Relaxed structures from a DFT study of these cases:
- Co on Al's site in CuAl (C2/m)
- Co on Cu's site in CuAl (C2/m)

They can include metastable forms and reference structures, such as a clean host or a free molecule. Learned potentials proposed many of the starting structures, and made any amorphous part.

A periodic cell (Al119CoCu120, net moment 1.5 μB), relaxed in r2SCAN:
240
Lattice="-8.0556 -12.1939 -5.623 -8.0556 12.1939 -5.623 15.8991 0 -5.6252" pbc="T T T"
Cu -2.417 0 -15.589
Al -0.161 0 -14.276
Al -2.179 -2.03 -14.059
Al -2.179 2.03 -14.059
Al -4.199 0 -13.854
Al 1.798 -2.031 -13.844
Al 1.798 2.031 -13.844
Cu 5.694 -8.127 -12.594
Cu -0.29 -6.098 -12.596
Cu 5.697 -4.065 -12.598
Cu -0.292 -2.033 -12.598
Cu -6.283 0 -12.597
Cu 5.7 0 -12.601
Cu -0.292 2.033 -12.598
Cu 5.697 4.065 -12.598
Cu -0.29 6.098 -12.596
Cu 5.694 8.127 -12.594
Cu 4.047 -6.09 -12.533
Cu -1.938 -4.065 -12.532
Cu -7.927 -2.032 -12.527
Cu 4.052 -2.031 -12.529
Cu -1.939 0 -12.528
Cu -7.927 2.032 -12.527
Cu 4.052 2.031 -12.529
Cu -1.938 4.065 -12.532
Cu 4.047 6.09 -12.533
Al 6.4 -10.159 -11.272
Al 0.403 -8.132 -11.275
Al 6.389 -6.097 -11.274
Al 0.403 -4.065 -11.272
Al -5.585 -2.032 -11.271
Al 6.39 -2.034 -11.273
Al -11.573 0 -11.274
Al 0.403 0 -11.272
Al -5.585 2.032 -11.271
Al 6.39 2.034 -11.273
Al 0.403 4.065 -11.272
Al 6.389 6.097 -11.274
Al 0.403 8.132 -11.275
Al 6.4 10.159 -11.272
Al 3.307 -8.128 -11.217
Al -2.681 -6.099 -11.226
Cu 1.855 -6.097 -11.247
Cu -4.134 -4.065 -11.247
Al 3.308 -4.064 -11.219
Cu 7.842 -4.066 -11.243
Cu -10.123 -2.033 -11.247
Al -2.682 -2.032 -11.223
Cu 1.855 -2.033 -11.248
Al -8.671 0 -11.222
Cu -4.134 0 -11.247
Al 3.305 0 -11.221
Cu -10.123 2.033 -11.247
Al -2.682 2.032 -11.223
Cu 1.855 2.033 -11.248
Cu -4.134 4.065 -11.247
Al 3.308 4.064 -11.219
Cu 7.842 4.066 -11.243
Al -2.681 6.099 -11.226
Cu 1.855 6.097 -11.247
Al 3.307 8.128 -11.217
Cu 5.649 -8.131 -9.961
Cu -0.341 -6.097 -9.963
Cu -6.33 -4.065 -9.963
Cu 5.651 -4.064 -9.96
Cu -12.32 -2.031 -9.965
Cu -0.341 -2.032 -9.967
Cu -6.329 0 -9.966
Cu 5.64 0 -9.97
Cu -12.32 2.031 -9.965
Cu -0.341 2.032 -9.967
Cu -6.33 4.065 -9.963
Cu 5.651 4.064 -9.96
Cu -0.341 6.097 -9.963
Cu 5.649 8.131 -9.961
Cu 3.996 -10.182 -9.9
Cu -1.988 -8.13 -9.898
Cu 4.003 -6.1 -9.898
Cu -1.988 -4.067 -9.898
Cu -7.975 -2.033 -9.897
Cu 4.001 -2.033 -9.894
Cu -13.968 0 -9.893
Cu -1.985 0 -9.897
Cu -7.975 2.033 -9.897
Cu 4.001 2.033 -9.894
Cu -1.988 4.067 -9.898
Cu 4.003 6.1 -9.898
Cu -1.988 8.13 -9.898
Cu 3.996 10.182 -9.9
Al -4.081 -8.132 -8.654
Al 7.9 -8.129 -8.654
Al -10.066 -2.031 -8.65
Al 7.898 0 -8.671
Al -10.066 2.031 -8.65
Al -4.081 8.132 -8.654
Al 7.9 8.129 -8.654
Al 1.911 -10.162 -8.648
Al -10.065 -6.107 -8.646
Al 1.912 -6.095 -8.65
Al -4.078 -4.063 -8.65
Al 7.925 -4.03 -8.643
Al 1.91 -2.032 -8.65
Al -4.069 0 -8.64
Al 1.91 2.032 -8.65
Al 7.925 4.03 -8.643
Al -4.078 4.063 -8.65
Al -10.065 6.107 -8.646
Al 1.912 6.095 -8.65
Al 1.911 10.162 -8.648
Al -0.104 -8.132 -8.439
Al -6.105 -6.103 -8.432
Al 5.892 -6.091 -8.439
Al -12.083 -4.064 -8.434
Al -0.108 -4.062 -8.433
Al -6.089 -2.03 -8.435
Al 5.891 -2.029 -8.435
Al -12.083 0 -8.434
Al -0.107 0 -8.433
Al -6.089 2.03 -8.435
Al 5.891 2.029 -8.435
Al -12.083 4.064 -8.434
Al -0.108 4.062 -8.433
Al -6.105 6.103 -8.432
Al 5.892 6.091 -8.439
Al -0.104 8.132 -8.439
Al -2.122 -10.162 -8.221
Al -8.137 -8.164 -8.228
Al 3.866 -8.131 -8.221
Al -2.125 -6.099 -8.222
Al 9.853 -6.087 -8.225
Al -8.112 -4.065 -8.217
Al 3.869 -4.062 -8.218
Al -2.123 -2.032 -8.223
Al 9.956 -1.884 -8.182
Al -8.107 0 -8.218
Al 3.87 0 -8.215
Al 9.956 1.884 -8.182
Al -2.123 2.032 -8.223
Al -8.112 4.065 -8.217
Al 3.869 4.062 -8.218
Al -2.125 6.099 -8.222
Al 9.853 6.087 -8.225
Al 3.866 8.131 -8.221
Al -8.137 8.164 -8.228
Al -2.122 10.162 -8.221
Cu -4.214 -10.161 -6.977
Cu 1.775 -8.127 -6.973
Cu -4.216 -6.094 -6.974
Cu 1.776 -4.064 -6.973
Cu -4.208 -2.011 -6.971
Cu 7.795 -2.028 -6.996
Cu 1.776 0 -6.972
Cu -4.208 2.011 -6.971
Cu 7.795 2.028 -6.996
Cu 1.776 4.064 -6.973
Cu -4.216 6.094 -6.974
Cu 1.775 8.127 -6.973
Cu -4.214 10.161 -6.977
Cu -5.864 -8.13 -6.911
Cu 0.128 -6.097 -6.908
Cu -5.861 -4.063 -6.91
Cu 6.124 -4.061 -6.911
Cu 12.142 -2.075 -6.873
Cu 0.131 -2.031 -6.902
Cu -5.851 0 -6.905
Cu 6.129 0 -6.907
Cu 13.745 0 -6.948
Cu 0.131 2.031 -6.902
Cu 12.142 2.075 -6.873
Cu -5.861 4.063 -6.91
Cu 6.124 4.061 -6.911
Cu 0.128 6.097 -6.908
Cu -5.864 8.13 -6.911
Al 11.367 0 -5.787
Al -3.521 -8.13 -5.652
Al -3.519 -4.066 -5.654
Al 8.465 0 -5.65
Al -3.519 4.066 -5.654
Al -3.521 8.13 -5.652
Al -6.602 -10.16 -5.599
Cu -8.054 -8.128 -5.628
Al -0.615 -8.129 -5.6
Al -6.601 -6.097 -5.598
Cu -2.067 -6.097 -5.624
Al 2.468 -6.095 -5.646
Al -0.615 -4.062 -5.596
Cu 3.922 -4.063 -5.624
Al -6.612 -2.035 -5.599
Cu -2.069 -2.034 -5.639
Al 2.466 -2.032 -5.642
Al 5.377 -2.032 -5.606
Cu 9.912 -2.034 -5.609
Cu -8.056 0 -5.624
Al -0.622 0 -5.598
Cu 3.922 0 -5.624
Al -6.612 2.035 -5.599
Cu -2.069 2.034 -5.639
Al 2.466 2.032 -5.642
Al 5.377 2.032 -5.606
Cu 9.912 2.034 -5.609
Al -0.615 4.062 -5.596
Cu 3.922 4.063 -5.624
Al -6.601 6.097 -5.598
Cu -2.067 6.097 -5.624
Al 2.468 6.095 -5.646
Cu -8.054 8.128 -5.628
Al -0.615 8.129 -5.6
Al -6.602 10.16 -5.599
Al -3.523 0 -5.461
Cu -4.298 -2.075 -4.375
Cu -4.298 2.075 -4.375
Cu -5.909 -8.129 -4.274
Cu -4.26 -6.104 -4.338
Cu 0.078 -6.096 -4.275
Cu -5.906 -4.067 -4.277
Cu 1.719 -4.061 -4.337
Cu 0.048 -2.028 -4.252
Cu 7.713 -2.031 -4.346
Cu -5.901 0 -4.3
Cu 1.715 0 -4.341
Cu 6.068 0 -4.276
Cu 0.048 2.028 -4.252
Cu 7.713 2.031 -4.346
Cu -5.906 4.067 -4.277
Cu 1.719 4.061 -4.337
Cu -4.26 6.104 -4.338
Cu 0.078 6.096 -4.275
Cu -5.909 8.129 -4.274
Al -2.113 -1.884 -3.066
Al -2.113 1.884 -3.066
Al 3.974 0 -3.033
Al -4.028 -4.058 -2.811
Al 1.952 -2.029 -2.813
Co -4.028 0 -2.811
Al 7.95 0 -2.815
Al 1.952 2.029 -2.813
Al -4.028 4.058 -2.811
Al -0.055 0 -2.577
Cu 2.203 0 -1.278
Cu 0.001 0 0.001

A periodic cell (Al119CoCu120, net moment 1.8 μB), relaxed in r2SCAN:
240
Lattice="-8.0556 -12.1939 -5.623 -8.0556 12.1939 -5.623 15.8991 0 -5.6252" pbc="T T T"
Cu -2.396 -0.014 -15.588
Al -0.149 0.009 -14.274
Al 3.816 -4.063 -14.058
Al -2.144 -2.032 -14.092
Al 3.816 -0.002 -14.058
Al -2.173 2.032 -14.059
Al -4.187 -0.005 -13.855
Al 1.799 -2.032 -13.845
Al 1.802 2.038 -13.841
Cu 5.699 -8.118 -12.59
Cu -0.289 -6.099 -12.597
Cu 5.7 -4.062 -12.597
Cu -0.29 -2.032 -12.598
Cu -6.278 0 -12.604
Cu 5.7 -0.003 -12.597
Cu -0.289 2.034 -12.597
Cu 5.699 4.054 -12.59
Cu -0.289 6.098 -12.598
Cu 4.044 6.096 -12.55
Cu 4.052 -6.093 -12.528
Cu -1.935 -4.064 -12.538
Cu -7.927 -2.032 -12.535
Cu 4.051 -2.032 -12.527
Cu -1.935 -0.001 -12.538
Cu -7.927 2.033 -12.532
Cu 4.052 2.029 -12.528
Cu -1.94 4.064 -12.533
Cu 5.674 8.063 -12.53
Al 6.409 10.162 -11.444
Al 6.403 -10.146 -11.255
Al 0.403 -8.13 -11.271
Al 6.395 -6.092 -11.268
Cu -4.131 -4.063 -11.258
Al 0.402 -4.065 -11.271
Al -5.584 -2.032 -11.278
Al 6.395 -2.032 -11.27
Al -11.582 0 -11.277
Cu -4.131 -0.001 -11.258
Al 0.402 0 -11.271
Al -5.585 2.033 -11.274
Al 6.395 2.027 -11.268
Al 0.403 4.066 -11.271
Al 6.403 6.081 -11.255
Al 0.404 8.129 -11.274
Al 3.31 -8.131 -11.224
Cu 7.85 -8.119 -11.242
Al -2.682 -6.097 -11.225
Cu 1.856 -6.098 -11.243
Al 3.306 -4.064 -11.219
Cu -10.125 -2.032 -11.248
Al -2.676 -2.032 -11.235
Cu 1.855 -2.032 -11.246
Al -8.674 0 -11.227
Al 3.306 0 -11.219
Cu -10.126 2.031 -11.247
Al -2.682 2.032 -11.225
Cu 1.856 2.034 -11.243
Cu -4.136 4.067 -11.244
Al 3.31 4.066 -11.224
Cu 7.85 4.055 -11.242
Al -2.683 6.097 -11.223
Cu 1.856 6.098 -11.25
Al 3.306 8.128 -11.244
Cu 5.648 -8.126 -9.958
Cu -0.342 -6.097 -9.964
Cu -6.332 -4.065 -9.973
Cu 5.648 -4.063 -9.962
Cu -12.32 -2.032 -9.967
Cu -0.34 -2.032 -9.961
Cu -6.332 0.001 -9.973
Cu 5.648 -0.001 -9.962
Cu -12.316 2.033 -9.96
Cu -0.342 2.033 -9.964
Cu -6.333 4.065 -9.961
Cu 5.648 4.061 -9.958
Cu -0.341 6.096 -9.964
Cu 5.659 8.143 -9.965
Cu 4.004 -10.164 -9.903
Cu -1.989 -8.129 -9.897
Cu 4 -6.097 -9.893
Cu -1.988 -4.065 -9.899
Cu -7.979 -2.032 -9.9
Cu 4.001 -2.032 -9.892
Cu -13.961 0.001 -9.897
Cu -1.988 0 -9.899
Cu -7.978 2.031 -9.897
Cu 4 2.032 -9.893
Cu -1.989 4.064 -9.897
Cu 4.004 6.099 -9.903
Cu -1.988 8.13 -9.897
Cu 4.008 10.162 -9.908
Al 1.913 -10.163 -8.655
Al -4.083 -8.136 -8.652
Al -4.082 -4.064 -8.66
Al 7.907 -4.058 -8.651
Al -10.067 -2.032 -8.65
Al -4.082 -0.001 -8.66
Al 7.907 -0.006 -8.651
Al -4.083 4.072 -8.652
Al 1.913 6.099 -8.655
Al -4.082 8.124 -8.652
Al 7.906 8.12 -8.651
Al 1.914 10.162 -8.659
Al 7.908 -8.119 -8.646
Al -10.067 -6.095 -8.649
Al 1.909 -6.095 -8.645
Al 1.911 -2.032 -8.646
Al -10.067 2.03 -8.649
Al 1.909 2.031 -8.645
Al 7.908 4.055 -8.646
Al -10.049 6.084 -8.633
Al -0.107 -8.128 -8.435
Al -6.095 -6.095 -8.436
Al 5.886 -6.093 -8.434
Al -0.111 -4.066 -8.431
Al -6.1 -2.032 -8.441
Al 5.887 -2.032 -8.434
Al -0.111 0.001 -8.431
Al -6.095 2.031 -8.436
Al 5.886 2.028 -8.434
Al -12.081 4.065 -8.431
Al -0.107 4.063 -8.435
Al -6.127 6.106 -8.417
Al 5.883 6.098 -8.436
Al -0.107 8.129 -8.437
Al -2.125 -10.163 -8.22
Al -8.113 -8.123 -8.218
Al 3.865 -8.127 -8.217
Al -2.127 -6.098 -8.221
Al 9.866 -6.069 -8.217
Al -8.11 -4.063 -8.22
Al 3.865 -4.065 -8.215
Al -2.123 -2.032 -8.222
Al 9.886 -2.032 -8.216
Al -8.11 -0.001 -8.22
Al 3.865 0 -8.215
Al -2.127 2.034 -8.221
Al 9.866 2.004 -8.217
Al -8.113 4.058 -8.218
Al 3.865 4.063 -8.217
Al -2.125 6.098 -8.22
Al 9.858 6.092 -8.218
Al 3.869 8.134 -8.232
Al -8.206 8.253 -8.239
Al -2.128 10.162 -8.222
Cu -4.22 -10.161 -6.975
Cu 1.774 -8.128 -6.973
Cu -4.216 -6.099 -6.973
Cu 1.772 -4.064 -6.965
Cu -4.215 -2.032 -6.995
Cu 7.772 -2.032 -6.98
Cu 1.772 0 -6.965
Cu -4.216 2.035 -6.973
Cu 7.767 2.031 -6.975
Cu 1.774 4.063 -6.973
Cu -4.22 6.096 -6.975
Cu 1.778 8.129 -6.981
Cu -4.22 10.162 -6.976
Cu -5.861 -8.128 -6.908
Cu 0.125 -6.094 -6.901
Cu -5.86 -4.063 -6.905
Cu 6.118 -4.063 -6.906
Cu 0.125 -2.032 -6.913
Cu 12.11 -2.032 -6.889
Cu -5.86 -0.002 -6.905
Cu 6.118 -0.001 -6.906
Cu 13.73 0.066 -6.907
Cu 0.125 2.029 -6.901
Cu 12.099 2.033 -6.927
Cu -5.861 4.063 -6.908
Cu 6.115 4.066 -6.91
Cu 0.128 6.096 -6.909
Cu -5.879 8.132 -6.922
Al -3.512 -4.062 -5.674
Al -3.512 -0.002 -5.674
Al 8.46 0 -5.651
Al 2.471 6.097 -5.651
Al -3.527 8.129 -5.654
Cu -8.049 -12.187 -5.621
Al -6.598 -10.159 -5.59
Al -3.524 -8.127 -5.643
Al -0.617 -8.13 -5.598
Al -6.591 -6.091 -5.589
Cu -2.069 -6.101 -5.624
Al 2.465 -6.095 -5.637
Cu -8.052 -4.063 -5.62
Al -0.63 -4.059 -5.581
Cu 3.919 -4.064 -5.621
Al -6.603 -2.032 -5.591
Cu -2.073 -2.032 -5.631
Al 2.457 -2.032 -5.633
Al 5.369 -2.032 -5.599
Cu 9.912 -2.032 -5.628
Cu -8.052 -0.001 -5.62
Al -0.63 -0.006 -5.581
Cu 3.919 0 -5.621
Al 11.362 0.001 -5.621
Al -6.591 2.026 -5.589
Cu -2.069 2.037 -5.624
Al 2.465 2.03 -5.637
Al 5.373 2.032 -5.6
Cu 9.912 2.032 -5.627
Al -3.524 4.062 -5.643
Al -0.617 4.066 -5.598
Cu 3.919 4.063 -5.621
Al -6.598 6.094 -5.59
Cu -2.07 6.098 -5.624
Cu -8.049 8.123 -5.621
Al -0.618 8.129 -5.604
Al -6.607 10.162 -5.597
Cu -4.291 -2.032 -4.403
Cu -5.903 -8.123 -4.272
Cu -4.246 -6.082 -4.319
Cu 0.074 -6.093 -4.275
Cu -5.89 -4.066 -4.257
Cu 1.72 -4.074 -4.319
Cu 0.087 -2.032 -4.307
Cu 7.715 -2.032 -4.345
Cu -5.89 0.002 -4.257
Cu 1.72 0.01 -4.319
Cu 6.067 0 -4.274
Cu -4.246 2.017 -4.319
Cu 0.074 2.028 -4.275
Cu 7.714 2.033 -4.341
Cu -5.903 4.058 -4.272
Cu 1.723 4.064 -4.338
Cu -4.261 6.096 -4.337
Cu 0.078 6.099 -4.274
Cu -5.905 8.128 -4.274
Co -2.016 -2.032 -2.986
Al 3.973 0.006 -3.029
Al -1.993 2.045 -3.01
Al -3.898 -3.977 -2.875
Al -3.898 -0.087 -2.875
Al 1.95 -2.032 -2.816
Al 7.949 0 -2.814
Al 1.929 2.023 -2.794
Al -4.025 4.064 -2.808
Al -0.151 -0.124 -2.616
Cu 2.177 -0.003 -1.299

A periodic cell (Al119CoCu120, net moment 2 μB), relaxed in r2SCAN:
240
Lattice="-8.0556 -12.1939 -5.623 -8.0556 12.1939 -5.623 15.8991 0 -5.6252" pbc="T T T"
Cu -2.422 0.022 -15.597
Al -0.148 0.011 -14.298
Al -2.091 -2.032 -14.186
Al -2.174 2.032 -14.066
Al -4.185 -0.018 -13.851
Al 1.798 -2.032 -13.847
Al 1.803 2.034 -13.845
Cu 5.698 -8.131 -12.596
Cu -0.291 -6.098 -12.601
Cu -1.934 -4.057 -12.563
Cu 5.701 -4.065 -12.599
Cu -0.296 -2.032 -12.606
Cu -6.278 0.001 -12.601
Cu -1.934 -0.008 -12.563
Cu 5.701 0 -12.599
Cu -0.291 2.033 -12.601
Cu 5.698 4.066 -12.596
Cu -0.294 6.096 -12.598
Cu 5.69 8.14 -12.575
Cu 4.054 -6.097 -12.53
Cu -7.922 -2.032 -12.533
Cu 4.053 -2.032 -12.53
Cu -7.927 2.034 -12.53
Cu 4.054 2.033 -12.53
Cu -1.941 4.064 -12.534
Cu 4.045 6.094 -12.529
Al 6.389 -10.164 -11.276
Al 0.399 -8.128 -11.273
Al 6.394 -6.097 -11.272
Cu -4.128 -4.062 -11.257
Al 0.398 -4.064 -11.277
Al -5.582 -2.032 -11.276
Al -2.671 -2.032 -11.264
Cu 1.853 -2.032 -11.251
Al 6.394 -2.032 -11.272
Al -11.571 0.001 -11.271
Cu -4.128 -0.003 -11.257
Al 0.398 0 -11.277
Al -5.583 2.031 -11.275
Al 6.394 2.033 -11.272
Al 0.399 4.063 -11.273
Al 6.389 6.1 -11.276
Al 0.397 8.128 -11.272
Cu 7.847 -12.176 -11.242
Al 3.303 -8.127 -11.223
Al -2.677 -6.091 -11.232
Cu 1.854 -6.096 -11.25
Al 3.305 -4.064 -11.224
Cu -10.119 -2.032 -11.246
Al -8.668 0 -11.223
Al 3.305 -0.001 -11.224
Cu -10.119 2.034 -11.246
Al -2.677 2.027 -11.232
Cu 1.854 2.031 -11.25
Cu -4.134 4.064 -11.247
Al 3.303 4.063 -11.223
Al -2.684 6.096 -11.221
Cu 1.849 6.098 -11.247
Al 3.311 8.131 -11.223
Cu 7.847 8.112 -11.242
Co 6.401 10.162 -11.213
Cu 5.646 -8.126 -9.965
Cu -0.341 -6.095 -9.963
Cu -6.325 -4.064 -9.966
Cu 5.646 -4.064 -9.965
Cu -12.326 -2.032 -9.972
Cu -0.344 -2.032 -9.975
Cu -6.325 -0.001 -9.966
Cu 5.646 -0.001 -9.965
Cu -12.309 2.036 -9.96
Cu -0.341 2.03 -9.963
Cu -6.328 4.065 -9.961
Cu 5.646 4.061 -9.965
Cu -0.345 6.095 -9.963
Cu 5.634 8.107 -9.974
Cu 3.994 -10.155 -9.9
Cu -1.988 -8.125 -9.9
Cu 3.998 -6.095 -9.897
Cu -1.987 -4.059 -9.908
Cu -7.974 -2.032 -9.897
Cu 3.997 -2.032 -9.895
Cu -13.951 0.001 -9.901
Cu -1.987 -0.005 -9.908
Cu -7.973 2.032 -9.897
Cu 3.998 2.03 -9.897
Cu -1.988 4.06 -9.9
Cu 3.994 6.091 -9.9
Cu -1.991 8.128 -9.895
Cu 3.997 10.162 -9.915
Al -4.077 -8.129 -8.65
Al 7.901 -8.128 -8.652
Al 1.909 -6.094 -8.651
Al -4.074 -4.063 -8.654
Al 7.898 -4.063 -8.65
Al -10.066 -2.032 -8.652
Al -4.074 -0.002 -8.654
Al 7.898 -0.002 -8.65
Al 1.909 2.03 -8.651
Al -4.077 4.065 -8.65
Al 7.901 4.063 -8.652
Al 7.908 8.118 -8.675
Al 1.913 10.162 -8.66
Al 1.911 -10.165 -8.65
Al -10.062 -6.097 -8.648
Al 1.904 -2.032 -8.649
Al -10.062 2.033 -8.648
Al -10.066 6.112 -8.641
Al 1.911 6.1 -8.65
Al -4.08 8.13 -8.646
Al -0.106 -8.128 -8.436
Al -6.092 -6.096 -8.436
Al 5.879 -6.095 -8.435
Al -12.08 -4.064 -8.433
Al -0.11 -4.06 -8.436
Al -6.091 -2.032 -8.436
Al 5.879 -2.032 -8.435
Al -12.08 -0.001 -8.433
Al -0.11 -0.005 -8.436
Al -6.092 2.032 -8.436
Al 5.879 2.031 -8.435
Al -12.08 4.067 -8.434
Al -0.106 4.064 -8.436
Al -6.097 6.1 -8.428
Al 5.881 6.097 -8.443
Al -0.105 8.129 -8.437
Al -2.123 -10.161 -8.219
Al -8.112 -8.13 -8.219
Al 3.862 -8.132 -8.222
Al -2.123 -6.094 -8.221
Al 9.854 -6.095 -8.219
Al -8.108 -4.064 -8.22
Al 3.862 -4.063 -8.219
Al -2.121 -2.032 -8.22
Al 9.854 -2.032 -8.215
Al -8.108 -0.001 -8.22
Al 3.862 -0.001 -8.219
Al -2.123 2.029 -8.221
Al 9.854 2.03 -8.219
Al -8.112 4.066 -8.219
Al 3.862 4.067 -8.222
Al -2.123 6.096 -8.219
Al 9.859 6.095 -8.222
Al -8.114 8.135 -8.191
Al 3.87 8.147 -8.228
Al -2.124 10.162 -8.216
Cu -4.21 -10.158 -6.972
Cu 1.774 -8.128 -6.972
Cu -4.211 -6.095 -6.974
Cu 1.772 -4.063 -6.971
Cu -4.209 -2.032 -6.972
Cu 7.758 -2.032 -6.975
Cu 1.772 -0.002 -6.971
Cu 13.746 -0.011 -6.952
Cu -4.211 2.03 -6.974
Cu 7.761 2.034 -6.975
Cu 1.774 4.063 -6.972
Cu -4.21 6.093 -6.972
Cu 1.778 8.128 -6.978
Cu -4.213 10.162 -6.968
Cu -5.859 -8.129 -6.906
Cu 0.127 -6.094 -6.907
Cu -5.857 -4.064 -6.906
Cu 6.113 -4.065 -6.906
Cu 0.124 -2.032 -6.895
Cu 12.084 -2.032 -6.898
Cu -5.857 -0.001 -6.906
Cu 6.113 0 -6.906
Cu 0.127 2.03 -6.907
Cu 12.101 2.035 -6.906
Cu -5.859 4.064 -6.906
Cu 6.115 4.065 -6.911
Cu 0.129 6.095 -6.907
Cu -5.853 8.133 -6.895
Al 2.473 6.098 -5.652
Al -6.598 -10.163 -5.593
Cu -8.055 -8.132 -5.622
Al -3.517 -8.127 -5.649
Al -0.613 -8.126 -5.597
Al -6.603 -6.097 -5.598
Cu -2.067 -6.095 -5.619
Al 2.466 -6.096 -5.645
Cu -8.054 -4.065 -5.622
Al -3.52 -4.063 -5.642
Al -0.618 -4.063 -5.591
Cu 3.917 -4.064 -5.62
Al -6.598 -2.032 -5.594
Cu -2.069 -2.032 -5.6
Al 2.463 -2.032 -5.64
Al 5.37 -2.032 -5.597
Cu 9.897 -2.032 -5.623
Cu -8.054 0 -5.622
Al -3.52 -0.002 -5.642
Al -0.618 -0.001 -5.591
Cu 3.917 0 -5.62
Al 8.452 0.001 -5.649
Al 11.367 -0.001 -5.6
Al -6.603 2.032 -5.598
Cu -2.067 2.031 -5.619
Al 2.466 2.031 -5.645
Al 5.372 2.033 -5.598
Cu 9.905 2.032 -5.624
Cu -8.055 4.067 -5.622
Al -3.517 4.062 -5.649
Al -0.613 4.062 -5.597
Cu 3.921 4.066 -5.624
Al -6.598 6.098 -5.593
Cu -2.063 6.096 -5.623
Al -3.516 8.128 -5.648
Al -0.612 8.129 -5.6
Al -6.671 10.162 -5.587
Cu -5.907 -8.128 -4.272
Cu -4.264 -6.096 -4.339
Cu 0.078 -6.095 -4.268
Cu -5.908 -4.065 -4.27
Cu 1.719 -4.064 -4.33
Cu -4.256 -2.032 -4.326
Cu 0.072 -2.032 -4.262
Cu 7.708 -2.032 -4.34
Cu -5.908 0.001 -4.27
Cu 1.719 -0.001 -4.33
Cu 6.064 0.001 -4.272
Cu -4.264 2.032 -4.339
Cu 0.078 2.03 -4.268
Cu 7.711 2.035 -4.34
Cu -5.907 4.064 -4.272
Cu 1.727 4.064 -4.338
Cu -4.254 6.093 -4.337
Cu 0.082 6.097 -4.274
Cu -5.895 8.129 -4.278
Al 3.976 -0.001 -3.023
Al -2.011 2.017 -3.018
Al -1.987 -2.032 -2.945
Al -4.021 -4.061 -2.806
Al 1.953 -2.032 -2.798
Al -4.021 -0.004 -2.806
Al 7.951 0 -2.814
Al 1.959 2.029 -2.805
Al -4.025 4.062 -2.811
Al -0.058 -0.006 -2.568
Cu 2.203 -0.004 -1.272
